Relaxed structures: amorphous SiO2/HfO2 with an oxide layer of 50% La and 50% Yb

Each slab has the added oxide between SiO2 below and HfO2 above. Learned potentials melted, quenched and relaxed it. DFT then relaxed only its middle, for up to 12 steps.

A slab (Hf24La4O108Si24Yb4), relaxed in r2SCAN:
164
Lattice="10.5 0 0 0 10.5 0 0 0 29" pbc="T T F"
O 8.869 8.301 5.193
O 10.175 5.834 5.314
O 6.502 7.397 5.44
O 6.655 10.052 5.443
O 0.759 0.532 5.451
O 0.396 3.266 5.496
O 6.299 2.237 5.58
O 8.28 4 5.595
O 0.887 8.255 5.755
Si 7.415 8.677 5.838
Si 10.03 7.358 5.881
Si 9.808 4.388 5.989
O 5.803 4.938 5.992
Si 6.811 3.659 6.186
Si 0.844 1.93 6.301
Si 6.358 0.833 6.424
Si 0.954 9.727 6.436
Si 6.037 6.415 6.636
O 2.39 1.992 6.864
O 4.859 0.7 7.14
O 2.43 9.941 7.104
O 7.738 0.859 7.323
O 4.779 7.23 7.277
O 9.678 7.114 7.444
O 10.222 1.77 7.501
O 7.6 8.695 7.48
O 10.159 9.803 7.458
Si 3.263 0.778 7.575
O 9.866 4.404 7.604
O 6.827 3.411 7.783
O 7.197 6.24 7.794
Si 9.21 0.554 7.97
Si 8.287 7.394 8.212
O 2.878 5.903 8.345
O 4.265 3.652 8.602
Si 3.914 7.117 8.62
O 1.477 3.841 9.047
Si 0.049 4.616 9.031
O 3.179 0.852 9.143
Si 5.821 3.568 9.098
Si 2.985 4.368 9.235
O 0.361 6.155 9.464
O 9.123 0.286 9.571
O 5.266 7.201 9.553
O 8.609 7.525 9.753
O 2.978 8.039 9.763
O 6.064 4.862 10.067
O 5.609 2.345 10.177
O 9.533 4.082 10.179
Si 10.082 7.186 10.433
O 0.223 8.697 10.525
Yb 2.505 10.339 10.711
O 3.358 3.874 10.817
Si 5.641 6.266 10.817
Si 9.834 10.111 10.897
O 0.607 0.594 11.284
Si 4.462 2.685 11.338
Si 2.923 7.343 11.329
O 4.142 6.314 11.553
Si 9.293 4.638 11.694
O 9.498 6.31 11.72
O 3.454 1.478 11.808
O 1.576 6.659 11.803
O 6.676 6.828 11.845
O 7.836 4.172 12.146
O 8.849 9.678 12.055
O 3.013 8.762 12.21
O 5.375 3.185 12.601
O 10.482 4.148 12.664
La 1.349 2.23 13.013
Si 6.819 3.563 13.273
La 7.941 7.927 13.302
Yb 1.031 5.867 13.72
Si 2.843 9.02 13.88
O 7.636 2.328 13.976
O 1.708 10.133 14.181
O 4.292 9.581 14.269
O 2.003 4.023 14.37
O 6.635 4.618 14.464
O 9.693 6.719 14.496
O 2.556 7.547 14.56
O 0.061 2.113 15.019
O 7.551 9.695 15.014
O 6.199 7.548 15.107
Hf 8.583 2.559 15.654
Hf 5.576 9.412 15.689
O 5.68 0.863 16.115
Hf 1.105 3.58 16.104
O 9.611 4.268 16.056
Yb 6.212 5.767 16.081
Yb 0.837 0.163 16.172
O 1.22 5.832 16.162
Si 8.406 9.747 16.372
O 9.1 0.723 16.477
Hf 9.742 6.503 16.454
O 9.586 8.649 16.458
O 2.03 1.865 16.678
Hf 2.815 7.064 16.659
O 4.298 5.702 17.006
O 1.62 8.616 17.077
O 4.353 8.569 17.108
O 7.309 3.112 17.22
O 7.93 6.218 17.279
Hf 5.371 1.853 17.743
O 7.411 9.585 17.66
O 0.941 3.818 18.116
O 4.177 3.34 18.167
O 0.732 0.151 18.329
O 4.194 0.46 18.529
O 10.333 6.901 18.545
O 2.486 6.508 18.669
Hf 0.818 8.812 18.907
La 2.16 1.877 19.022
Hf 4.277 5.212 19.07
Hf 4.455 8.995 19.092
Hf 7.896 3.307 19.162
O 5.304 7.047 19.159
O 6.582 1.684 19.32
O 9.106 1.766 19.27
Hf 7.97 0.176 19.396
Hf 0.864 5.312 19.359
La 7.628 7.072 19.453
O 6.219 4.476 19.757
O 9.411 9.228 19.838
O 9.453 4.51 19.858
O 2.578 9.14 19.853
O 6.266 9.405 19.916
O 2.6 4.311 19.978
O 0.83 0.366 21.501
O 4.333 0.361 21.5
O 7.838 0.365 21.504
O 0.833 5.617 21.513
O 4.335 5.612 21.509
O 7.841 5.614 21.508
O 0.837 3.089 21.709
O 4.333 3.085 21.698
O 7.838 3.088 21.703
O 0.837 8.336 21.701
O 4.338 8.334 21.695
O 7.842 8.337 21.698
Hf 2.586 4.203 21.996
Hf 6.086 4.202 21.989
Hf 9.588 4.205 21.997
Hf 2.588 9.451 21.98
Hf 6.089 9.452 21.984
Hf 9.589 9.456 21.986
Hf 0.835 1.614 23.091
Hf 4.334 1.614 23.086
Hf 7.836 1.616 23.09
Hf 0.838 6.87 23.096
Hf 4.339 6.868 23.09
Hf 7.84 6.868 23.091
O 2.583 0.321 23.451
O 6.085 0.321 23.456
O 9.585 0.323 23.461
O 2.587 2.762 23.523
O 6.082 2.763 23.513
O 9.585 2.765 23.523
O 2.588 5.575 23.467
O 6.091 5.572 23.461
O 9.587 5.575 23.471
O 2.591 8.017 23.514
O 6.089 8.014 23.512
O 9.589 8.019 23.518

A slab (Hf24La4O108Si24Yb4), relaxed in r2SCAN:
164
Lattice="10.5 0 0 0 10.5 0 0 0 29" pbc="T T F"
O 4.819 0.511 5.118
O 2.461 5.691 5.281
O 5.513 8.206 5.27
O 2.208 0.648 5.446
O 7.657 6.452 5.423
O 1.726 8.403 5.385
O 7.354 10.024 5.386
O 10.147 10.12 5.358
O 3.628 3.132 5.472
O 5.112 5.533 5.458
O 10.402 6.494 5.652
Si 5.764 9.775 5.713
Si 3.611 1.467 5.794
Si 3.704 4.766 5.884
Si 6.106 6.777 5.861
Si 1.471 6.856 5.919
Si 1.202 9.896 5.864
Si 8.765 9.824 6.202
Si 8.962 6.721 6.393
O 8.879 8.307 6.798
O 5.441 9.821 7.32
O 8.666 0.412 7.392
O 3.866 1.414 7.395
O 8.414 3.063 7.54
O 3.632 4.993 7.505
O 1.766 6.825 7.528
O 6.324 6.992 7.467
O 1.096 9.805 7.469
O 8.94 5.704 7.673
Si 5.03 0.634 8.211
Si 7.987 1.631 8.189
O 6.371 1.542 8.262
Si 3.048 6.274 8.35
Si 8.961 4.293 8.47
O 4.09 7.516 8.548
O 1.324 1.532 8.797
O 0.04 3.918 8.83
Si 5.717 7.375 8.931
Si 1.109 10.41 8.937
O 2.269 9.547 9.602
O 4.536 0.319 9.72
O 8.406 1.54 9.743
Si 0.929 2.826 9.667
O 6.477 8.516 9.732
O 2.441 5.942 9.783
O 5.95 5.988 9.825
O 8.15 4.387 9.872
O 10.319 10.275 9.934
O 2.216 3.459 10.39
Si 3.497 9.87 10.574
Si 9.533 0.952 10.717
Si 6.976 5.189 10.765
O 0.019 2.275 10.951
Si 2.393 4.959 11.025
O 4.211 8.662 11.3
O 6.137 4.056 11.596
O 2.781 0.204 11.828
O 7.942 5.944 11.811
O 3.761 5.109 11.85
O 1.088 5.238 11.958
La 6.372 9.038 12.015
O 8.891 0.435 12.098
Yb 9.503 4.608 12.264
Si 4.898 4.223 12.667
O 4.258 2.823 13.163
O 9.236 2.79 13.292
Si 3.168 9.998 13.261
Si 8.533 1.341 13.504
O 4.767 9.916 13.572
O 6.945 1.237 13.679
O 2.407 8.614 13.742
O 6.465 7.673 13.777
O 5.479 5.146 13.934
La 1.701 2.741 13.95
Yb 1.587 6.558 13.982
O 10.201 5.404 14.112
O 2.586 4.791 14.318
O 2.825 0.652 14.419
Yb 5.037 1.365 14.635
O 9.284 0.53 14.711
Si 6.322 6.368 14.675
O 9.82 7.813 14.706
O 7.826 5.853 15.116
Si 9.372 6.285 15.204
Hf 9.877 9.5 15.754
O 4.751 3.049 15.98
O 1.189 2.974 16.093
Yb 3.761 4.989 16.062
O 5.451 6.541 16.06
O 2.192 6.782 16.109
La 3.285 8.973 16.087
O 1.123 9.989 16.348
O 5.135 0.082 16.524
O 10.004 6.189 16.664
La 6.263 3.147 17.646
O 9.531 9.238 17.661
O 2.348 4.752 17.901
O 7.308 1.06 18.049
Hf 1.117 2.964 18
O 4.828 5.006 18.011
O 7.464 5.135 18.046
Hf 0.983 6.343 17.996
O 4.613 8.243 17.987
O 7.204 8.291 18.027
O 2.275 1.202 18.105
Hf 6.043 9.948 18.151
Hf 6.016 6.622 18.323
O 1.828 8.327 18.263
O 10.205 1.556 18.437
Hf 0.813 10.201 18.478
O 10.392 4.442 18.672
O 9.913 6.845 19.33
O 4.675 2.914 19.452
Hf 8.673 8.412 19.515
O 4.621 10.227 19.531
Hf 8.593 1.173 19.601
Hf 3.571 4.781 19.601
Hf 8.724 5.046 19.56
Hf 3.377 8.237 19.622
Hf 3.472 1.361 19.686
O 7.882 3.102 19.928
O 4.675 6.593 19.897
O 2.138 3.09 20.025
O 2.156 6.455 19.963
O 9.901 10.017 19.964
O 7.398 6.671 20.072
O 7.321 10.031 20.061
O 2.128 10.072 20.106
O 3.295 1.328 21.699
O 8.548 1.329 21.717
O 3.291 4.827 21.698
O 8.543 4.832 21.716
O 3.297 8.342 21.7
O 8.552 8.338 21.717
O 0.766 1.329 21.903
O 6.022 1.331 21.909
O 0.763 4.828 21.899
O 6.018 4.833 21.903
O 0.769 8.331 21.905
O 6.023 8.334 21.908
Hf 1.879 3.079 22.183
Hf 7.133 3.081 22.199
Hf 1.878 6.58 22.181
Hf 7.133 6.582 22.2
Hf 1.883 10.081 22.185
Hf 7.137 10.082 22.202
Hf 4.543 1.33 23.29
Hf 9.8 1.326 23.299
Hf 4.541 4.83 23.287
Hf 9.797 4.827 23.299
Hf 4.545 8.334 23.288
Hf 9.802 8.329 23.3
O 0.445 3.078 23.717
O 3.248 3.082 23.656
O 5.688 3.083 23.717
O 8.502 3.08 23.673
O 0.445 6.575 23.715
O 3.249 6.583 23.65
O 5.688 6.581 23.718
O 8.503 6.581 23.673
O 0.449 10.078 23.72
O 3.252 10.085 23.66
O 5.692 10.081 23.722
O 8.506 10.081 23.678

A slab (Hf24La4O108Si24Yb4), relaxed in r2SCAN:
164
Lattice="10.5 0 0 0 10.5 0 0 0 29" pbc="T T F"
O 3.032 5.545 5.142
O 3.666 2.724 5.219
O 1.016 7.548 5.177
O 8.821 7.913 5.443
O 10.329 9.98 5.367
O 4.324 0.111 5.604
O 6.169 8.656 5.567
O 1.853 0.997 5.75
O 6.963 6.157 5.807
Si 2.386 6.914 5.824
O 3.54 8.05 5.805
Si 10.304 8.427 5.845
O 9.912 2.078 5.863
Si 3.625 4.202 5.908
Si 3.38 1.358 6.071
Si 7.364 7.682 6.111
Si 4.714 9.126 6.148
Si 0.332 0.782 6.186
O 7.902 3.769 6.295
O 5.187 4.408 6.276
O 10.488 4.592 6.587
Si 9.413 3.357 6.731
Si 6.7 4.818 6.653
O 2.556 3.998 7.132
O 1.871 6.428 7.308
Si 1.29 4.928 7.544
O 10.494 8.426 7.476
O 3.558 1.579 7.677
O 7.48 7.823 7.71
O 4.841 9.188 7.75
O 0.295 0.471 7.789
O 9.469 2.91 8.291
O 6.757 5.049 8.264
Si 10.331 9.633 8.565
O 4.723 3.605 8.892
O 8.762 9.79 8.871
Si 4.127 2.114 9.096
O 0.805 4.625 9.091
Si 7.755 8.546 9.142
Si 5.005 9.695 9.3
O 4.992 0.807 9.515
Si 6.051 4.327 9.516
Si 10.315 3.384 9.56
O 6.447 9.214 9.759
O 0.508 9.076 9.906
O 0.664 2.114 10.024
O 6.951 3.223 10.273
O 8.293 7.612 10.35
O 3.997 8.934 10.316
O 3.169 2.495 10.364
O 5.78 5.489 10.539
O 9.423 3.826 10.839
O 2.216 0.191 10.857
Si 1.9 1.761 10.98
Si 1.17 9.54 11.274
Si 8.068 3.006 11.437
O 8.263 1.38 11.481
O 3.972 6.687 11.689
Si 3.698 8.26 11.761
O 1.992 8.279 11.905
Si 5.423 5.978 12.036
Si 8.028 7.785 11.987
La 0.687 5.917 12.422
O 6.602 7.075 12.374
O 7.903 9.37 12.422
O 0.208 10.189 12.41
O 1.467 2.049 12.516
Si 7.571 0.469 12.676
O 9.326 7.134 12.678
O 7.806 3.55 12.92
O 6.01 0.735 12.955
O 5.161 4.851 13.101
O 4.211 8.813 13.154
Si 1 0.738 13.427
O 0.507 4.374 13.941
O 2.311 0.012 13.958
O 8.267 0.931 14.085
O 2.166 6.355 14.176
La 5.617 3.024 14.371
Yb 2.375 8.429 14.613
O 0.18 1.149 14.731
Yb 5.396 9.872 14.692
La 9.242 3.137 14.871
O 4.633 1.238 15.313
Yb 9.113 9.917 15.332
Hf 1.69 4.925 15.535
O 0.39 8.751 15.468
O 7.196 9.13 15.597
O 3.445 3.746 15.944
O 3.817 9.008 15.932
La 2.53 1.31 16.042
O 7.242 3.209 16.091
O 0.697 3.201 16.309
O 0.306 6.048 16.296
Hf 0.124 7.749 17.221
O 8.752 7.078 17.547
O 9.166 9.85 17.527
O 2.13 7.57 17.685
Yb 7.164 8.553 17.729
O 2.183 10.254 17.717
O 2.061 4.938 17.832
O 5.57 4.886 17.806
O 5.335 7.484 17.76
O 5.485 10.078 17.804
Hf 3.84 3.836 17.983
O 9.044 4.264 18.027
Hf 3.788 8.784 17.991
Hf 7.095 3.497 18.069
Hf 0.456 3.556 18.268
O 2.407 2.405 18.466
O 5.208 2.428 18.478
O 7.603 1.715 18.866
O 0.015 1.766 18.988
Hf 9.086 0.35 19.288
Hf 5.731 0.704 19.338
Hf 8.893 6.018 19.297
O 0.16 7.134 19.26
Hf 1.859 0.677 19.396
Hf 2.031 6.305 19.393
Hf 5.489 6.251 19.374
O 7.253 7.179 19.566
O 3.728 7.414 19.667
O 7.22 4.655 19.824
O 3.763 4.813 19.795
O 7.313 9.893 19.806
O 3.778 10.255 19.776
O 0.382 4.728 19.888
O 0.318 9.928 19.895
O 2.026 0.657 21.481
O 5.534 0.658 21.476
O 9.037 0.653 21.485
O 2.023 5.904 21.481
O 5.532 5.903 21.477
O 9.028 5.903 21.481
O 2.027 3.379 21.669
O 5.53 3.382 21.67
O 9.027 3.375 21.67
O 2.031 8.632 21.672
O 5.535 8.634 21.66
O 9.037 8.629 21.672
Hf 0.276 4.498 21.962
Hf 3.777 4.5 21.962
Hf 7.281 4.5 21.964
Hf 0.284 9.752 21.97
Hf 3.784 9.751 21.959
Hf 7.287 9.751 21.959
Hf 2.029 1.915 23.061
Hf 5.531 1.916 23.059
Hf 9.029 1.915 23.065
Hf 2.028 7.165 23.061
Hf 5.531 7.168 23.054
Hf 9.03 7.163 23.062
O 0.284 0.626 23.442
O 3.785 0.627 23.426
O 7.282 0.628 23.428
O 0.278 5.874 23.433
O 3.779 5.879 23.427
O 7.281 5.878 23.433
O 0.278 3.067 23.49
O 3.778 3.068 23.489
O 7.279 3.069 23.494
O 0.281 8.316 23.497
O 3.784 8.318 23.484
O 7.279 8.319 23.484

A slab (Hf24La4O108Si24Yb4), relaxed in r2SCAN:
164
Lattice="10.5 0 0 0 10.5 0 0 0 29" pbc="T T F"
O 9.397 2.346 5.032
O 8.346 4.826 5.039
O 0.727 4.237 5.065
Si 9.644 3.925 5.434
O 1.41 1.772 5.501
O 10.32 10.194 5.523
O 6.551 6.678 5.645
O 3.377 3.662 5.709
Si 10.37 1.303 5.818
Si 1.814 3.294 5.912
O 2.364 9.515 6.027
Si 7.235 5.285 6.155
O 6.019 4.172 6.3
O 4.699 8.564 6.251
Si 0.819 9.331 6.477
O 4.219 6.012 6.57
Si 5.361 7.169 6.637
Si 4.443 4.417 6.693
O 0.429 7.787 6.806
O 9.6 4.135 7.02
Si 3.451 9.07 7.155
O 9.992 1.498 7.399
O 1.483 3.366 7.51
O 7.773 5.666 7.665
O 2.749 7.837 7.992
O 0.869 9.965 7.978
Si 0.24 4.218 8.139
O 4.112 3.984 8.218
Si 1.226 7.245 8.154
O 5.928 7.349 8.165
O 4.053 10.207 8.158
O 0.948 5.666 8.25
Si 10.428 0.563 8.653
Si 7.34 6.802 8.694
O 8.357 8.067 8.68
O 9.125 10.419 9.405
O 10.216 3.713 9.544
O 6.526 9.805 9.528
Si 4.98 10.406 9.553
Si 3.547 4.312 9.696
Si 8.049 9.273 9.742
O 1.051 7.568 9.772
O 0.681 1.347 9.855
O 3.184 5.878 9.852
O 5.154 1.481 9.951
O 2.279 3.384 10.116
O 7.269 6.258 10.209
Si 0.798 2.845 10.409
Si 2.137 6.775 10.724
O 4.183 9.672 10.717
O 4.677 3.958 10.796
O 8.311 8.457 11.219
Si 5.14 2.433 11.286
Si 8.107 6.78 11.494
O 1.429 5.69 11.693
O 9.411 5.822 11.652
O 2.934 7.706 11.732
O 6.597 2.87 11.941
O 0.295 3.306 11.907
Si 3.314 9.27 12.018
O 1.874 10.043 12.019
Si 0.128 4.955 12.297
O 4.148 2.027 12.471
O 7.278 6.642 12.84
O 7.018 0.499 12.887
O 10.053 0.534 12.974
Si 7.085 2.056 13.296
Si 0.892 10.167 13.325
O 4.024 9.435 13.425
Yb 8.466 9.708 13.57
La 4.47 4.464 13.681
O 0.316 8.699 13.788
O 0.293 4.875 13.871
O 8.447 2.527 14.044
Yb 0.082 2.442 14.167
O 3.268 6.209 14.307
O 1.588 0.669 14.417
O 5.966 2.439 14.476
Si 7.32 6.568 14.503
Yb 1.324 6.879 14.573
La 3.988 0.855 14.668
O 2.854 3.264 14.828
O 5.778 6.207 14.841
O 7.735 8.098 14.899
O 8.34 5.545 15.15
O 8.077 0.068 15.465
Hf 4.337 7.172 16.014
O 2.417 7.876 16.045
O 5.336 8.936 16.128
O 0.299 2.913 16.202
Yb 7.208 1.908 16.254
Hf 2.042 3.913 16.472
O 0.928 5.751 16.488
Hf 7.213 9.194 16.643
O 5.15 1.489 16.895
O 3.664 5.32 16.867
La 9.108 5.267 17.285
O 2.609 2.541 17.744
O 7.778 3.275 17.711
O 5.879 6.538 17.682
O 8.181 7.867 17.77
O 7.453 0.371 17.919
Hf 1.723 7.125 17.863
O 0.737 8.832 18.028
O 3.672 7.644 18.194
Hf 4.29 1.833 18.577
La 0.37 1.539 18.72
O 10.38 3.775 18.722
Hf 4.451 5.596 18.751
O 5.147 3.766 18.998
O 0.133 6.397 19.09
O 3.447 0.109 19.159
O 2.479 5.339 19.179
Hf 7.05 7.239 19.315
O 7.632 5.316 19.447
O 6.058 9.203 19.465
Hf 7.153 3.421 19.58
O 9.436 10.194 19.735
Hf 10.446 8.441 19.787
Hf 3.935 8.84 19.763
Hf 7.467 0.181 19.878
O 5.883 1.664 20.054
Hf 0.889 4.582 20.086
O 8.592 2.087 20.213
O 1.987 7.972 20.237
O 1.684 2.606 20.276
O 5.184 6.967 20.256
O 8.734 7.613 20.387
O 0.158 3.599 21.894
O 3.664 3.595 21.892
O 7.164 3.597 21.893
O 3.663 8.847 21.904
O 7.164 8.849 21.905
O 0.156 8.85 21.906
O 0.165 1.07 22.093
O 3.665 1.068 22.09
O 7.166 1.069 22.093
O 0.166 6.323 22.1
O 3.666 6.321 22.096
O 7.167 6.322 22.097
Hf 1.915 2.184 22.375
Hf 5.417 2.183 22.375
Hf 8.915 2.187 22.378
Hf 1.915 7.436 22.389
Hf 5.417 7.435 22.389
Hf 8.915 7.439 22.392
Hf 0.166 4.847 23.481
Hf 3.666 4.846 23.478
Hf 7.167 4.846 23.48
Hf 0.164 10.103 23.488
Hf 3.665 10.102 23.484
Hf 7.165 10.101 23.487
O 1.914 3.553 23.846
O 5.415 3.552 23.847
O 1.916 0.749 23.906
O 5.414 0.748 23.907
O 8.915 0.75 23.909
O 8.914 3.554 23.853
O 1.919 5.994 23.912
O 5.416 5.993 23.911
O 8.917 5.995 23.913
O 1.912 8.807 23.859
O 5.414 8.806 23.861
O 8.912 8.807 23.867

A slab (Hf24La4O108Si24Yb4), relaxed in r2SCAN:
164
Lattice="10.5 0 0 0 10.5 0 0 0 29" pbc="T T F"
O 9.19 0.723 5.123
O 6.332 1.3 5.103
O 3.861 0.31 5.266
O 1.359 10.039 5.349
O 3.289 8.157 5.529
O 3.444 5.372 5.682
Si 7.74 1.018 5.877
Si 2.856 9.693 5.912
Si 10.483 0.13 5.994
Si 4.929 1.329 5.956
O 4.402 2.863 6.036
Si 3.821 6.833 6.309
O 5.456 6.79 6.326
Si 3.469 4.04 6.632
O 7.414 4.981 6.596
O 1.947 3.514 6.681
O 8.003 7.577 6.692
O 7.447 10.14 6.659
O 9.841 3.925 6.83
O 0.426 1.409 6.864
O 7.867 2.301 6.864
O 9.927 9.384 6.868
Si 6.879 6.454 7.02
Si 0.567 2.962 7.256
Si 8.284 3.799 7.291
Si 8.409 9.022 7.297
O 5.157 0.792 7.49
O 3.045 9.826 7.542
O 3.082 6.84 7.787
O 3.98 4.497 8.137
O 5.314 8.679 8.31
Si 4.472 10.071 8.316
O 6.716 6.516 8.64
O 0.556 2.949 8.874
O 8.104 3.951 8.883
O 8.279 9.181 8.889
Si 3.324 5.769 8.976
Si 5.744 7.537 9.378
O 2.086 5.471 9.876
O 4.481 6.623 9.926
O 4.337 10.425 9.889
O 2.55 1.77 10.031
Si 1.01 2.241 10.281
O 7.942 1.734 10.381
Si 7.786 3.373 10.368
Si 8.223 8.466 10.35
O 10.485 0.97 10.49
O 9.155 7.205 10.474
O 6.58 8.104 10.652
O 6.256 3.816 10.759
Si 3.623 0.957 10.928
La 0.128 5.584 11.119
Si 9.024 0.792 11.181
O 8.591 9.714 11.333
O 8.769 3.984 11.497
O 4.741 1.912 11.644
O 0.968 3.196 11.59
Si 5.359 3.352 12.032
O 2.857 0.234 12.12
La 4.407 6.79 12.419
O 4.176 4.358 12.477
O 2.13 6.798 12.457
O 9.036 1.187 12.739
O 6.451 3.348 13.334
O 10.14 6.723 13.259
Yb 9.038 3.134 13.564
Si 1.099 7.372 13.565
O 0.93 8.985 13.596
La 2.217 3.219 13.779
O 6.037 5.974 13.783
O 4.042 8.818 13.923
Hf 2.448 10.24 14.019
O 0.204 4.235 14.201
O 0.983 1.154 14.34
O 6.711 8.753 14.334
Si 6.528 4.571 14.442
La 9.099 9.815 14.376
O 3.731 1.392 14.576
O 8.142 4.895 14.747
Si 5.246 8.907 15.008
O 1.447 6.8 15.051
O 8.706 1.894 15.308
Hf 10.187 5.868 15.338
O 6.089 1.795 15.555
Yb 7.089 6.911 15.592
O 9.061 7.577 15.692
Si 4.625 1.182 15.897
O 5.901 4.567 15.92
O 1.976 2.994 16.128
O 5.21 7.729 16.119
O 2.309 10.105 16.053
O 4.969 10.099 16.109
Si 7.52 1.396 16.264
Hf 0.966 1.12 16.384
O 7.688 10.279 16.398
O 10.137 10.147 16.523
O 0.301 5.363 17.164
O 4.159 1.785 17.345
O 7.299 2.165 17.696
O 7.222 7.518 17.734
O 0.095 2.482 17.766
Yb 5.446 3.646 17.797
Hf 8.801 9.061 17.818
Hf 1.528 3.967 17.86
Yb 1.993 8.866 17.939
O 3.575 7.387 17.952
O 0.022 8.006 17.985
O 3.497 4.434 18.084
Hf 5.296 8.626 18.101
O 1.59 0.438 18.466
O 3.91 9.905 18.831
O 6.72 9.916 18.762
O 9.149 0.079 19.089
O 5.658 5.215 19.188
O 8.901 5.361 19.235
Hf 3.525 1.241 19.289
Hf 7.312 1.161 19.449
Hf 0.05 1.455 19.446
Hf 3.586 6.089 19.385
Hf 0.037 6.539 19.36
O 1.641 5.291 19.464
Hf 7.287 6.391 19.472
O 5.376 2.171 19.719
O 1.923 2.529 19.808
O 5.398 7.671 19.857
O 1.843 7.787 19.906
O 8.804 7.871 19.88
O 8.848 2.447 19.964
O 0.128 1.301 21.504
O 3.624 1.302 21.506
O 7.126 1.301 21.505
O 0.128 6.552 21.508
O 3.625 6.551 21.509
O 7.123 6.553 21.509
O 0.125 3.823 21.697
O 3.626 3.824 21.701
O 7.126 3.824 21.699
O 0.125 9.073 21.699
O 3.628 9.076 21.698
O 7.124 9.073 21.702
Hf 1.875 2.705 21.989
Hf 5.375 2.706 21.989
Hf 8.875 2.705 21.989
Hf 1.876 7.956 21.992
Hf 5.374 7.954 21.995
Hf 8.875 7.955 21.993
Hf 0.126 0.04 23.085
Hf 3.627 0.04 23.087
Hf 7.126 0.039 23.088
Hf 0.126 5.289 23.087
Hf 3.625 5.289 23.09
Hf 7.125 5.289 23.088
O 1.874 1.329 23.462
O 5.376 1.324 23.457
O 8.875 1.325 23.458
O 1.873 4.138 23.516
O 5.376 4.134 23.518
O 8.876 4.136 23.517
O 1.875 6.58 23.465
O 5.372 6.575 23.464
O 8.876 6.576 23.462
O 1.877 9.39 23.515
O 5.375 9.383 23.523
O 8.876 9.386 23.52

A slab (Hf24La4O108Si24Yb4), relaxed in r2SCAN:
164
Lattice="10.5 0 0 0 10.5 0 0 0 29" pbc="T T F"
O 3.067 4.83 5.121
O 5.625 4.54 5.241
O 4.667 7.1 5.189
O 2.52 8.545 5.316
O 5.421 1.825 5.502
O 1.335 2.779 5.531
Si 4.436 5.567 5.635
O 4.965 9.688 5.634
O 0.708 10.421 5.574
O 0.04 7.7 5.651
O 9.241 5.176 5.762
Si 4.02 8.399 5.926
O 3.071 0.876 6.022
O 7.597 3.036 6
Si 1.106 8.886 6.034
Si 1.522 1.25 6.136
Si 5.995 3.208 6.106
Si 2.011 4.146 6.163
Si 4.64 0.647 6.268
Si 10.241 6.297 6.429
O 1.077 5.396 6.617
Si 8.636 4.002 6.731
O 4.352 5.691 7.256
O 9.753 3.099 7.472
O 2.792 3.655 7.516
O 5.402 3.393 7.63
O 3.855 8.33 7.555
O 1.115 1.322 7.681
O 1.316 8.785 7.66
O 9.558 6.74 7.848
O 5.012 0.699 7.852
O 7.817 4.798 7.887
Si 4.153 4.334 8.115
Si 10.461 2.067 8.49
Si 2.661 8.774 8.578
Si 8.626 5.834 8.817
O 9.264 1.155 9.094
Si 4.303 0.696 9.293
O 3.02 10.176 9.299
O 0.603 2.909 9.744
O 4.197 4.595 9.682
O 3.771 2.103 9.812
O 7.775 6.769 9.797
O 2.505 7.733 9.79
O 9.408 4.875 9.903
O 1.462 5.344 10.216
O 5.312 0.138 10.445
Si 0.288 4.286 10.519
Si 9.349 0.603 10.636
Si 4.441 3.327 10.712
O 0.366 0.159 10.836
O 8.312 9.84 10.819
O 6.018 3.055 10.914
Si 1.838 6.735 10.915
O 5.567 6.761 10.937
Si 7.149 6.606 11.268
O 0.742 7.561 11.702
O 8.953 1.703 11.759
O 3.08 6.51 11.987
O 4.302 8.796 11.983
La 1.79 9.597 11.976
Si 5.082 10.249 11.979
Yb 7.608 3.241 12.144
O 3.648 3.508 12.072
O 0.08 4.195 12.141
Si 4.535 7.176 12.084
O 7.463 5.371 12.26
O 7.575 7.787 12.34
Si 7.925 9.382 12.314
O 6.487 10.078 12.755
O 4.15 0.61 12.978
O 1.176 2.127 13.373
O 9.028 9.716 13.391
O 5.133 6.774 13.518
Si 0.704 3.692 13.588
O 6.93 2.249 13.873
Yb 3.288 2.45 13.853
O 2.032 4.402 14.178
O 1.299 9.928 14.152
La 9.962 0.919 14.41
Yb 7.123 6.504 14.364
O 10.032 3.619 14.722
O 4.838 3.707 14.839
Si 6.344 3.125 15.102
La 3.667 5.868 15.103
O 7.048 8.65 15.148
O 3.552 8.6 15.217
La 5.231 10.039 15.204
O 7.355 4.395 15.294
O 8.964 6.683 15.576
O 3.058 1.384 15.839
Hf 1.66 8.847 15.759
O 10.175 9.549 16.13
O 5.787 6.559 16.152
O 6.204 1.98 16.31
Yb 9.238 4.799 16.341
O 1.78 6.886 16.345
Hf 8.596 8.481 16.385
O 1.898 9.756 17.529
O 7.589 10.033 17.593
Hf 2.738 1.08 17.687
O 0.852 4.665 17.774
O 4.174 5.1 17.815
O 4.628 0.1 17.85
O 7.604 5.184 17.891
Hf 5.841 6.305 18.045
Hf 6.626 1.252 18.098
Hf 2.131 6.317 18.245
O 8.76 7.781 18.246
O 8.272 2.383 18.26
O 0.848 1.588 18.539
O 3.801 7.555 18.514
O 3.02 2.634 18.941
O 1.005 7.632 19.098
O 6.18 7.95 19.186
O 5.918 2.696 19.301
Hf 0.951 3.441 19.316
Hf 0.902 9.534 19.328
Hf 7.771 3.906 19.389
Hf 7.887 9.067 19.384
Hf 4.523 9.197 19.355
Hf 4.351 3.935 19.462
O 9.672 4.422 19.878
O 2.512 5.002 19.909
O 6.041 5.165 19.919
O 9.589 10.125 19.915
O 2.731 10.208 19.91
O 6.247 10.408 19.891
O 0.893 3.794 21.54
O 4.39 3.792 21.541
O 7.89 3.793 21.539
O 0.892 9.044 21.538
O 4.39 9.042 21.539
O 7.892 9.043 21.536
O 0.893 1.071 21.732
O 4.393 1.07 21.733
O 7.891 1.07 21.732
O 0.893 6.32 21.733
O 4.392 6.319 21.736
O 7.893 6.319 21.732
Hf 2.641 5.206 22.025
Hf 6.142 5.206 22.024
Hf 9.643 5.207 22.023
Hf 2.642 10.457 22.023
Hf 6.141 10.457 22.022
Hf 9.642 10.458 22.021
Hf 0.893 2.542 23.122
Hf 4.392 2.542 23.123
Hf 7.892 2.542 23.123
Hf 0.892 7.794 23.123
Hf 4.393 7.792 23.123
Hf 7.893 7.793 23.12
O 2.643 1.395 23.547
O 6.142 1.397 23.547
O 9.642 1.395 23.546
O 2.639 3.837 23.499
O 6.142 3.838 23.498
O 9.642 3.836 23.496
O 2.642 6.646 23.548
O 6.144 6.648 23.546
O 9.642 6.646 23.547
O 2.64 9.088 23.496
O 6.143 9.088 23.495
O 9.64 9.087 23.493
